Relaxed crystal structures

MnPdGe2 (P-3m1), relaxed in r2SCAN:
{"group": "P-3m1", "cell": {"a": 3.779, "c": 5.43}, "sites": [["Mn", "1a", 0, 0, 0], ["Pd", "1b", 0, 0, 0.5], ["Ge", "2d", "1/3", "2/3", 0.2539]]}

MnPdGe2 (Pmn21), relaxed in r2SCAN:
{"group": "Pmn2_1", "cell": {"a": 3.538, "b": 5.667, "c": 6.331}, "sites": [["Mn", "2a", 0, 0.7604, 0.19], ["Pd", "2a", 0, 0.2556, 0.3044], ["Ge", "2a", 0, 0.9268, 0.5654], ["Ge", "2a", 0, 0.4328, 0.9205]]}

MnPdGe2 (P21), relaxed in r2SCAN:
{"group": "P2_1", "cell": {"a": 4.997, "b": 4.836, "c": 5, "beta": 90.65}, "sites": [["Mn", "2a", 0.1288, 0.135, 0.8946], ["Pd", "2a", 0.3683, 0.8638, 0.3885], ["Ge", "2a", 0.8536, 0.8384, 0.5882], ["Ge", "2a", 0.6663, 0.153, 0.0903]]}

PdGe (Pnma), no spin, relaxed in r2SCAN:
{"group": "Pnma", "cell": {"a": 5.763, "b": 3.573, "c": 6.269}, "sites": [["Pd", "4c", 0.0032, 0.25, 0.191], ["Ge", "4c", 0.1853, 0.25, 0.5785]]}

MnPdGe2 (P21/m), relaxed in r2SCAN:
{"group": "P2_1/m", "cell": {"a": 5.674, "b": 3.503, "c": 6.316, "beta": 90.25}, "sites": [["Mn", "2e", 0.0071, 0.25, 0.185], ["Pd", "2e", 0.5019, 0.25, 0.3063], ["Ge", "2e", 0.1713, 0.25, 0.5749], ["Ge", "2e", 0.6855, 0.25, 0.9295]]}

MnPdGe2 (P2/m), relaxed in r2SCAN:
{"group": "P2/m", "cell": {"a": 12.453, "b": 3.668, "c": 6.121, "beta": 111.11}, "sites": [["Mn", "1a", 0, 0, 0], ["Mn", "1h", 0.5, 0.5, 0.5], ["Mn", "2n", 0.739, 0.5, 0.3177], ["Pd", "1c", 0, 0, 0.5], ["Pd", "1e", 0.5, 0.5, 0], ["Pd", "2m", 0.241, 0, 0.3054], ["Ge", "2m", 0.177, 0, 0.8646], ["Ge", "2n", 0.6773, 0.5, 0.8836], ["Ge", "2m", 0.4118, 0, 0.6895], ["Ge", "2n", 0.9099, 0.5, 0.697]]}

MnPdGe2 (C2/m), relaxed in r2SCAN:
{"group": "C2/m", "cell": {"a": 12.41, "b": 3.688, "c": 6.072, "beta": 110.83}, "sites": [["Mn", "2a", 0, 0, 0], ["Mn", "2c", 0, 0, 0.5], ["Pd", "4i", 0.2421, 0, 0.31], ["Ge", "4i", 0.1757, 0, 0.8676], ["Ge", "4i", 0.4178, 0, 0.6997]]}

MnPdGe2 (P31m), relaxed in r2SCAN:
{"group": "P31m", "cell": {"a": 6.714, "c": 31.809}, "sites": [["Pd", "3c", 0.2511, 0, 0], ["Pd", "3c", 0.263, 0, 0.1098], ["Pd", "3c", 0.2651, 0, 0.2216], ["Pd", "3c", 0.2649, 0, 0.3334], ["Pd", "3c", 0.2644, 0, 0.4452], ["Pd", "3c", 0.2639, 0, 0.5583], ["Ge", "2b", "1/3", "2/3", -0.0053], ["Ge", "2b", "1/3", "2/3", 0.1076], ["Ge", "2b", "1/3", "2/3", 0.2211], ["Ge", "2b", "1/3", "2/3", 0.3332], ["Ge", "2b", "1/3", "2/3", 0.4451], ["Ge", "2b", "1/3", "2/3", 0.5569], ["Mn", "3c", 0.5818, 0, 0.0507], ["Mn", "3c", 0.5946, 0, 0.165], ["Mn", "3c", 0.5929, 0, 0.2773], ["Mn", "3c", 0.5954, 0, 0.3891], ["Mn", "3c", 0.592, 0, 0.5012], ["Mn", "3c", 0.5931, 0, 0.6121], ["Ge", "1a", 0, 0, 0.0547], ["Ge", "1a", 0, 0, 0.1659], ["Ge", "1a", 0, 0, 0.2775], ["Ge", "1a", 0, 0, 0.3892], ["Ge", "1a", 0, 0, 0.5015], ["Ge", "1a", 0, 0, 0.6152], ["Ge", "2b", "1/3", "2/3", 0.6751], ["Ge", "1a", 0, 0, 0.6908], ["Ge", "3c", 0.6524, 0, 0.7107], ["Ge", "3c", 0.6595, 0, 0.7883], ["Ge", "3c", 0.3263, 0, 0.8162], ["Ge", "3c", 0.3179, 0, 0.8938], ["Ge", "2b", "1/3", "2/3", 0.9177], ["Ge", "1a", 0, 0, 0.9324]]}

MnPdGe2 (Cmc21), relaxed in r2SCAN:
{"group": "Cmc2_1", "cell": {"a": 3.908, "b": 110.582, "c": 6.399}, "sites": [["Mn", "4a", 0, 0.5049, 0.9647], ["Ge", "4a", 0, 0.0084, 0.2508], ["Pd", "4a", 0, 0.0129, 0.6508], ["Pd", "4a", 0, 0.521, 0.3476], ["Ge", "4a", 0, 0.5255, 0.7476], ["Mn", "4a", 0, 0.029, 0.0337], ["Mn", "4a", 0, 0.0388, 0.5336], ["Ge", "4a", 0, 0.5423, 0.2476], ["Pd", "4a", 0, 0.5468, 0.8476], ["Pd", "4a", 0, 0.0548, 0.1507], ["Ge", "4a", 0, 0.0594, 0.7507], ["Mn", "4a", 0, 0.5629, 0.4645], ["Mn", "4a", 0, 0.5727, 0.9644], ["Ge", "4a", 0, 0.0762, 0.2502], ["Pd", "4a", 0, 0.0807, 0.6497], ["Pd", "4a", 0, 0.5887, 0.3472], ["Ge", "4a", 0, 0.5932, 0.7473], ["Mn", "4a", 0, 0.0968, 0.033], ["Mn", "4a", 0, 0.1066, 0.5337], ["Ge", "4a", 0, 0.61, 0.2477], ["Pd", "4a", 0, 0.6145, 0.8474], ["Pd", "4a", 0, 0.1226, 0.1509], ["Ge", "4a", 0, 0.1272, 0.7537], ["Mn", "4a", 0, 0.6304, 0.4693], ["Mn", "4a", 0, 0.6405, 0.9701], ["Ge", "4a", 0, 0.1435, 0.2695], ["Pd", "4a", 0, 0.1486, 0.6586], ["Pd", "4a", 0, 0.6571, 0.3379], ["Ge", "4a", 0, 0.6617, 0.7273], ["Mn", "4a", 0, 0.162, 0.0317], ["Ge", "4a", 0, 0.679, 0.25], ["Ge", "4a", 0, 0.6824, 0.8687], ["Ge", "4a", 0, 0.1911, 0.3531], ["Ge", "4a", 0, 0.1928, 0.7309], ["Ge", "4a", 0, 0.2122, 0.234], ["Ge", "4a", 0, 0.2136, 0.8572], ["Ge", "4a", 0, 0.7232, 0.3556], ["Ge", "4a", 0, 0.7242, 0.7327], ["Ge", "4a", 0, 0.7441, 0.2331], ["Ge", "4a", 0, 0.7451, 0.8561]]}

MnPdGe2 (Pmc21), relaxed in r2SCAN:
{"group": "Pmc2_1", "cell": {"a": 3.478, "b": 6.349, "c": 5.711}, "sites": [["Mn", "2a", 0, 0.9448, 0.005], ["Pd", "2b", 0.5, 0.56, 0.9925], ["Ge", "2a", 0, 0.32, 0.1804], ["Ge", "2b", 0.5, 0.1715, 0.813]]}

MnPdGe2 (Pmn21), relaxed in r2SCAN:
{"group": "Pmn2_1", "cell": {"a": 3.536, "b": 11.365, "c": 6.301}, "sites": [["Mn", "2a", 0, 0.1301, 0.192], ["Mn", "2a", 0, 0.3783, 0.3043], ["Pd", "2a", 0, 0.6274, 0.1927], ["Pd", "2a", 0, 0.8789, 0.3114], ["Ge", "2a", 0, 0.2152, 0.5705], ["Ge", "2a", 0, 0.4643, 0.9288], ["Ge", "2a", 0, 0.7156, 0.58], ["Ge", "2a", 0, 0.9653, 0.9264]]}

MnPdGe2 (P21/m), relaxed in r2SCAN:
{"group": "P2_1/m", "cell": {"a": 5.711, "b": 3.503, "c": 12.665, "beta": 89.83}, "sites": [["Mn", "2e", 0.0064, 0.25, 0.8514], ["Mn", "2e", 0.5048, 0.25, 0.9011], ["Pd", "2e", 0.0049, 0.25, 0.3435], ["Pd", "2e", 0.5039, 0.25, 0.4039], ["Ge", "2e", 0.1999, 0.25, 0.0383], ["Ge", "2e", 0.6853, 0.25, 0.2097], ["Ge", "2e", 0.1839, 0.25, 0.5376], ["Ge", "2e", 0.6833, 0.25, 0.7158]]}

MnPdGe2 (P21/m), relaxed in r2SCAN:
{"group": "P2_1/m", "cell": {"a": 5.769, "b": 3.549, "c": 62.992, "beta": 89.97}, "sites": [["Mn", "2e", 0.0069, 0.25, 0.7704], ["Mn", "2e", 0.5071, 0.25, 0.7793], ["Mn", "2e", 0.0034, 0.25, 0.8724], ["Mn", "2e", 0.5036, 0.25, 0.8771], ["Mn", "2e", 0.0023, 0.25, 0.9731], ["Mn", "2e", 0.5024, 0.25, 0.9768], ["Mn", "2e", 0.002, 0.25, 0.0731], ["Mn", "2e", 0.5019, 0.25, 0.0772], ["Mn", "2e", 0.0026, 0.25, 0.1723], ["Mn", "2e", 0.5012, 0.25, 0.1783], ["Pd", "2e", 0.0058, 0.25, 0.2692], ["Pd", "2e", 0.5038, 0.25, 0.2812], ["Pd", "2e", 0.0041, 0.25, 0.3692], ["Pd", "2e", 0.5038, 0.25, 0.381], ["Pd", "2e", 0.0035, 0.25, 0.4691], ["Pd", "2e", 0.5034, 0.25, 0.4809], ["Pd", "2e", 0.0029, 0.25, 0.5691], ["Pd", "2e", 0.5027, 0.25, 0.5808], ["Pd", "2e", 0.0022, 0.25, 0.669], ["Pd", "2e", 0.5027, 0.25, 0.6807], ["Ge", "2e", 0.2312, 0.25, 0.008], ["Ge", "2e", 0.7302, 0.25, 0.0421], ["Ge", "2e", 0.227, 0.25, 0.1082], ["Ge", "2e", 0.7216, 0.25, 0.1424], ["Ge", "2e", 0.2111, 0.25, 0.2084], ["Ge", "2e", 0.6876, 0.25, 0.2423], ["Ge", "2e", 0.1846, 0.25, 0.3076], ["Ge", "2e", 0.6871, 0.25, 0.3423], ["Ge", "2e", 0.1859, 0.25, 0.4078], ["Ge", "2e", 0.6858, 0.25, 0.4423], ["Ge", "2e", 0.1854, 0.25, 0.5077], ["Ge", "2e", 0.6851, 0.25, 0.5423], ["Ge", "2e", 0.1851, 0.25, 0.6077], ["Ge", "2e", 0.6846, 0.25, 0.6422], ["Ge", "2e", 0.1865, 0.25, 0.7079], ["Ge", "2e", 0.6857, 0.25, 0.7425], ["Ge", "2e", 0.2139, 0.25, 0.8075], ["Ge", "2e", 0.7235, 0.25, 0.8418], ["Ge", "2e", 0.2283, 0.25, 0.9077], ["Ge", "2e", 0.7307, 0.25, 0.9419]]}

MnPdGe2 (P21/c), relaxed in r2SCAN:
{"group": "P2_1/c", "cell": {"a": 6.777, "b": 6.415, "c": 5.792, "beta": 89.9}, "sites": [["Mn", "4e", 0.1228, 0.1965, 0.0078], ["Pd", "4e", 0.6292, 0.191, 0.0035], ["Ge", "4e", 0.1191, 0.5636, 0.1891], ["Ge", "4e", 0.6255, 0.5696, 0.1829]]}

MnPdGe2 (P21/m), relaxed in r2SCAN:
{"group": "P2_1/m", "cell": {"a": 5.744, "b": 3.537, "c": 37.879, "beta": 90.05}, "sites": [["Mn", "2e", 0.0018, 0.25, 0.3696], ["Mn", "2e", 0.0034, 0.25, 0.537], ["Mn", "2e", 0.0067, 0.25, 0.7004], ["Mn", "2e", 0.503, 0.25, 0.3805], ["Mn", "2e", 0.5033, 0.25, 0.5463], ["Mn", "2e", 0.5066, 0.25, 0.7155], ["Pd", "2e", 0.0037, 0.25, 0.1987], ["Pd", "2e", 0.0027, 0.25, 0.8651], ["Pd", "2e", 0.0031, 0.25, 0.0319], ["Pd", "2e", 0.5021, 0.25, 0.8847], ["Pd", "2e", 0.5036, 0.25, 0.0515], ["Pd", "2e", 0.5057, 0.25, 0.2186], ["Ge", "2e", 0.1841, 0.25, 0.9292], ["Ge", "2e", 0.1864, 0.25, 0.0964], ["Ge", "2e", 0.1848, 0.25, 0.7617], ["Ge", "2e", 0.1874, 0.25, 0.2636], ["Ge", "2e", 0.2184, 0.25, 0.4297], ["Ge", "2e", 0.2193, 0.25, 0.5963], ["Ge", "2e", 0.6839, 0.25, 0.1546], ["Ge", "2e", 0.6847, 0.25, 0.9872], ["Ge", "2e", 0.686, 0.25, 0.8198], ["Ge", "2e", 0.7093, 0.25, 0.3201], ["Ge", "2e", 0.7118, 0.25, 0.6537], ["Ge", "2e", 0.7209, 0.25, 0.4869]]}
